Relaxed point defects in MgF2 (Pa-3)

Each is one defect in a periodic cell, named by the atoms that it adds and removes. Nearby atoms may have rearranged, and its site needn't be the most stable one. Unless it was free, the lattice is the bulk crystal's, which may come from another functional.

In in place of one Mg atom (F64InMg31, charge +1), loosely relaxed in r2SCAN:
96
Lattice="9.8715 0 0 0 9.8715 0 0 0 9.8715" pbc="T T T"
In 0.022 0.012 0.014
Mg 7.315 2.539 0.021
Mg 7.398 7.359 0.008
F 4.108 1.673 0.796
F 9.005 1.754 0.794
F 3.259 4.167 0.772
F 8.185 4.183 0.799
F 4.199 6.618 0.788
F 9.111 6.65 0.794
F 3.22 9.077 0.758
F 8.136 9.084 0.854
F 1.569 1.569 1.566
F 6.586 1.659 1.7
F 0.8 4.107 1.67
F 5.729 4.126 1.666
F 1.704 6.585 1.656
F 6.637 6.607 1.7
F 5.694 9.068 1.682
F 0.797 9.005 1.75
Mg 4.923 2.464 2.468
Mg 9.856 2.481 2.516
Mg 2.471 4.921 2.463
Mg 7.386 4.92 2.489
Mg 0.025 7.315 2.535
Mg 4.955 7.378 2.483
Mg 7.337 9.847 2.549
Mg 2.518 9.854 2.477
F 9.078 0.761 3.216
F 3.21 3.208 3.205
F 4.153 5.693 3.25
F 3.267 8.164 3.232
F 4.167 0.775 3.255
F 8.164 3.234 3.263
F 9.082 5.669 3.253
F 8.213 8.166 3.279
F 1.674 0.8 4.104
F 5.694 3.253 4.149
F 1.669 5.728 4.123
F 5.746 8.203 4.14
F 6.618 0.792 4.195
F 0.777 3.259 4.164
F 6.619 5.721 4.172
F 0.803 8.184 4.18
Mg 0.002 0 4.933
Mg 4.939 -0.001 4.934
Mg 2.466 2.47 4.919
Mg 0.001 4.937 4.936
Mg 4.937 4.937 4.934
Mg 2.492 7.385 4.918
Mg 7.407 7.402 4.947
Mg 7.379 2.485 4.951
F 4.127 1.668 5.725
F 9.069 1.685 5.69
F 8.203 4.143 5.742
F 3.253 4.152 5.69
F 4.175 6.618 5.718
F 9.094 6.614 5.705
F 3.257 9.081 5.667
F 8.2 9.074 5.757
F 1.66 1.702 6.582
F 6.608 1.702 6.634
F 0.792 4.198 6.615
F 5.721 4.174 6.615
F 1.703 6.636 6.604
F 0.797 9.11 6.647
F 5.709 9.092 6.611
F 6.656 6.655 6.653
Mg 2.538 0.023 7.313
Mg 9.849 2.55 7.333
Mg 7.36 0.01 7.394
Mg 4.92 2.491 7.382
Mg 7.403 4.949 7.403
Mg 2.486 4.953 7.375
Mg 0.013 7.396 7.357
Mg 4.951 7.406 7.399
F 9.086 0.856 8.133
F 4.184 0.801 8.181
F 3.235 3.265 8.161
F 8.168 3.281 8.208
F 4.143 5.745 8.2
F 9.075 5.759 8.195
F 3.282 8.211 8.164
F 8.283 8.282 8.279
F 1.754 0.796 9.003
F 6.652 0.797 9.108
F 0.761 3.218 9.074
F 5.67 3.256 9.077
F 1.686 5.692 9.065
F 6.614 5.708 9.09
F 0.858 8.135 9.081
F 5.76 8.199 9.071
Mg 2.551 7.336 9.844
Mg 4.936 0 9.868
Mg 2.481 2.518 9.853
Mg 0 4.936 9.868
Mg 4.937 4.938 9.869

In in place of one Mg atom (F64InMg31, charge -1), relaxed in r2SCAN:
96
Lattice="9.8715 0 0 0 9.8715 0 0 0 9.8715" pbc="T T T"
Mg 2.459 2.522 0
Mg 7.344 2.552 0.026
F 8.098 4.339 0.741
F 3.226 9.048 0.75
F 4.141 1.675 0.782
F 3.293 4.131 0.821
F 4.181 6.597 0.781
F 9.12 6.648 0.821
F 8.936 2.062 0.924
F 7.811 8.949 0.929
F 1.694 1.693 1.69
F 6.551 1.669 1.717
F 0.785 4.14 1.673
F 5.717 4.14 1.683
F 1.721 6.55 1.668
F 6.588 6.601 1.694
F 5.536 9.126 1.772
F 0.923 8.937 2.054
Mg 2.523 0.002 2.455
Mg 0.004 2.458 2.522
Mg 4.914 2.474 2.457
Mg 2.46 4.913 2.471
Mg 7.395 4.949 2.474
Mg 0.028 7.345 2.548
Mg 4.924 7.393 2.476
Mg 7.322 9.844 2.523
F 9.049 0.752 3.222
F 4.131 0.824 3.289
F 3.257 3.256 3.253
F 8.174 3.284 3.267
F 4.152 5.705 3.254
F 9.088 5.689 3.272
F 8.2 8.149 3.315
F 3.27 8.173 3.28
F 1.675 0.785 4.136
F 0.826 3.293 4.129
F 5.706 3.257 4.148
F 1.688 5.716 4.139
F 6.598 0.784 4.179
F 6.615 5.72 4.162
F 5.731 8.183 4.154
F 0.745 8.099 4.332
Mg 0.001 0.001 4.934
Mg 4.938 -0.001 4.933
Mg 2.476 2.458 4.911
Mg 7.395 2.479 4.92
Mg 0.001 4.936 4.934
Mg 4.936 4.936 4.933
Mg 2.477 7.394 4.946
Mg 7.399 7.411 4.955
F 9.128 1.776 5.529
F 4.143 1.686 5.713
F 3.258 4.15 5.703
F 8.185 4.157 5.728
F 4.166 6.614 5.718
F 9.049 6.579 5.739
F 3.276 9.087 5.686
F 8.198 9.086 5.727
F 1.671 1.72 6.548
F 6.602 1.696 6.585
F 0.785 4.181 6.595
F 5.721 4.164 6.611
F 1.698 6.587 6.599
F 6.615 6.614 6.612
F 5.742 9.046 6.577
F 0.827 9.116 6.642
Mg 2.552 0.025 7.342
Mg 9.846 2.526 7.318
Mg 9.87 7.413 7.347
Mg 4.95 2.476 7.391
Mg 2.479 4.923 7.391
Mg 7.413 4.956 7.396
Mg 4.958 7.397 7.41
Mg 7.35 9.868 7.41
F 8.954 0.928 7.801
F 4.339 0.743 8.095
F 3.319 8.199 8.148
F 3.284 3.269 8.171
F 8.152 3.317 8.198
F 4.156 5.729 8.182
F 9.087 5.73 8.195
F 8.178 8.177 8.175
F 2.061 0.921 8.935
F 0.933 7.814 8.948
F 0.753 3.224 9.047
F 6.579 5.741 9.044
F 6.65 0.825 9.115
F 5.69 3.275 9.084
F 1.774 5.536 9.123
F 5.732 8.197 9.084
Mg 2.526 7.322 9.843
Mg 4.939 0 9.87
In 9.87 0.004 9.869
Mg 0.002 4.936 9.87
Mg 4.936 4.936 9.869
Mg 7.414 7.348 9.866

In in place of one Mg atom (F64InMg31, atomic moments summing to 0.8 μB), loosely relaxed in r2SCAN:
96
Lattice="9.8715 0 0 0 9.8715 0 0 0 9.8715" pbc="T T T"
In 0.005 0.003 0.001
Mg 7.331 2.545 0.024
Mg 7.406 7.36 0.007
F 4.124 1.674 0.785
F 3.274 4.148 0.793
F 8.144 4.254 0.776
F 4.191 6.606 0.786
F 9.114 6.643 0.808
F 3.23 9.061 0.756
F 8.961 1.899 0.859
F 7.974 9.012 0.906
F 1.637 1.636 1.633
F 6.562 1.666 1.709
F 0.788 4.123 1.671
F 5.72 4.136 1.674
F 1.713 6.561 1.663
F 6.615 6.609 1.7
F 5.62 9.091 1.723
F 0.861 8.96 1.896
Mg 4.916 2.468 2.461
Mg 9.862 2.468 2.51
Mg 2.464 4.913 2.466
Mg 7.389 4.935 2.483
Mg 0.028 7.329 2.543
Mg 4.937 7.385 2.481
Mg 7.328 9.845 2.538
Mg 2.511 9.86 2.465
F 9.062 0.758 3.226
F 3.232 3.23 3.227
F 4.148 0.794 3.268
F 8.167 3.256 3.259
F 4.151 5.698 3.251
F 9.083 5.68 3.263
F 3.263 8.166 3.253
F 8.205 8.158 3.304
F 1.676 0.787 4.12
F 0.796 3.272 4.145
F 5.7 3.255 4.148
F 1.679 5.719 4.133
F 5.736 8.193 4.149
F 6.606 0.789 4.188
F 6.616 5.722 4.17
F 0.779 8.144 4.251
Mg 0.001 0.001 4.933
Mg 4.937 0 4.933
Mg 2.468 2.465 4.912
Mg 7.388 2.483 4.933
Mg 0.001 4.935 4.933
Mg 4.937 4.936 4.933
Mg 2.485 7.388 4.932
Mg 7.405 7.408 4.954
F 9.093 1.727 5.617
F 4.137 1.678 5.715
F 3.256 4.15 5.695
F 8.194 4.153 5.732
F 4.173 6.616 5.718
F 9.075 6.598 5.723
F 3.267 9.082 5.677
F 8.199 9.083 5.745
F 1.667 1.712 6.56
F 6.609 1.703 6.612
F 0.789 4.191 6.604
F 5.723 4.172 6.613
F 1.705 6.614 6.606
F 6.64 6.638 6.636
F 0.811 9.112 6.64
F 5.727 9.075 6.597
Mg 2.545 0.026 7.327
Mg 9.846 2.541 7.324
Mg 7.363 0.011 7.401
Mg 4.936 2.485 7.385
Mg 2.484 4.935 7.383
Mg 7.41 4.956 7.4
Mg 0.012 7.404 7.358
Mg 4.958 7.403 7.404
F 9.014 0.909 7.974
F 4.255 0.777 8.141
F 3.257 3.261 8.164
F 8.159 3.307 8.202
F 4.153 5.735 8.19
F 9.085 5.748 8.195
F 3.309 8.204 8.156
F 8.233 8.233 8.23
F 1.901 0.86 8.958
F 0.909 7.975 9.009
F 6.644 0.81 9.11
F 0.759 3.227 9.06
F 5.681 3.265 9.079
F 1.728 5.619 9.089
F 6.599 5.726 9.071
F 5.748 8.198 9.081
Mg 2.54 7.327 9.842
Mg 4.937 0 9.868
Mg 2.469 2.512 9.858
Mg 0.001 4.936 9.868
Mg 4.937 4.936 9.868
